Relaxed structures: I41/amd Mo2N(001) on Pm-3m TiRu(100)

1 cell of Mo2N(001) on 2 of TiRu(100), with [010] along [011]; the film is strained by +1.8% and +1.8% in the plane and −1.6% along its normal. The learned potential PET-MAD placed the film on the substrate, for up to three pairs of terminations. DFT then relaxed up to 6 Å on each side of the interface, with the rest of the substrate held and the rest of the film rigid, and the same atoms of each slab alone.

The interface (12 Mo, 6 N, 8 Ru and 8 Ti atoms), relaxed in r2SCAN+rVV10:
34
Lattice="3.0636 3.0636 0 -3.0636 3.0636 0 0 0 35.84" pbc="T T F"
Ru -1.532 4.595 6.84
Ru 1.532 4.595 6.84
Ti -0.001 3.061 8.07
Ti -0.002 6.125 8.07
Ru 1.532 1.531 9.719
Ru 1.532 4.595 9.719
Ti -0.002 3.063 11.179
Ti 3.062 3.063 11.179
Ru 1.528 1.533 12.767
Ru 1.529 4.596 12.772
Ti -0.005 3.066 14.26
Ti 3.059 3.066 14.261
Ru 1.525 1.536 15.8
Ru 1.525 4.599 15.823
Ti -0.007 3.068 17.25
Ti 3.055 3.07 17.373
Mo 1.522 1.537 19.052
Mo 1.523 4.603 19.133
N -0.011 3.071 19.258
Mo 3.05 3.073 20.913
N 1.506 1.553 21.145
Mo -0.024 3.094 21.272
N -0.019 0.023 23.034
Mo -1.553 1.555 22.954
Mo 1.508 1.556 23.202
Mo -0.021 3.088 24.828
N -1.507 1.509 25.008
Mo 0.004 6.122 25.13
N 0.022 3.038 26.877
Mo 1.522 1.543 26.968
Mo -1.559 1.558 27.107
Mo -3.011 3.017 28.773
Mo -0.076 3.13 28.843
N 1.466 1.598 29.106

The strained slab of I41/amd Mo2N(001) alone (12 Mo and 6 N atoms), relaxed in r2SCAN+rVV10:
18
Lattice="3.0636 3.0636 0 -3.0636 3.0636 0 0 0 24" pbc="T T F"
N -0.078 3.154 6.926
Mo 1.46 1.628 7.174
Mo -1.604 1.612 7.298
Mo -0.073 0.088 8.909
Mo -0.079 3.133 9.057
N 1.46 1.599 9.153
Mo -1.605 1.609 10.903
N -0.069 0.074 11.021
Mo 1.464 1.613 11.21
Mo -0.072 3.144 12.788
N -1.559 1.565 12.968
Mo -0.048 0.051 13.09
N -0.03 3.094 14.837
Mo 1.47 1.599 14.928
Mo -1.61 1.614 15.067
Mo 0 0.01 16.733
Mo -0.128 3.186 16.803
N 1.414 1.654 17.066

The interface (12 Mo, 6 N, 8 Ru and 8 Ti atoms), relaxed in r2SCAN+rVV10:
34
Lattice="3.0636 3.0636 0 -3.0636 3.0636 0 0 0 35.84" pbc="T T F"
Ti 0.002 0.002 6.762
Ti 0.002 3.066 6.762
Ru -1.531 4.591 8.174
Ru 1.532 4.591 8.174
Ti -3.063 3.064 9.762
Ti 0.001 3.063 9.762
Ru -1.531 1.531 11.27
Ru -1.531 4.594 11.27
Ti -0.001 3.062 12.79
Ti 3.062 3.062 12.801
Ru 1.527 1.527 14.307
Ru 1.527 4.591 14.322
Ti -0.008 3.057 15.846
Ti -0.006 6.12 15.893
Ru 1.518 1.524 17.273
Ru 1.523 4.586 17.345
Mo -0.009 3.065 19.103
N 1.503 1.513 19.295
Mo -0.001 6.101 19.259
Mo 1.517 4.586 20.993
N -0.008 3.045 21.141
Mo -1.545 4.571 21.337
Mo -0.011 6.112 22.993
N 1.517 4.572 23.093
Mo -0.007 3.034 23.218
Mo -1.538 4.567 24.868
N 0.039 6.051 25.048
Mo 1.549 4.537 25.171
N -1.496 4.517 26.917
Mo 0.004 3.021 27.009
Mo -0.013 6.101 27.147
Mo 1.598 4.496 28.813
Mo 1.47 1.545 28.883
N -0.052 3.077 29.146
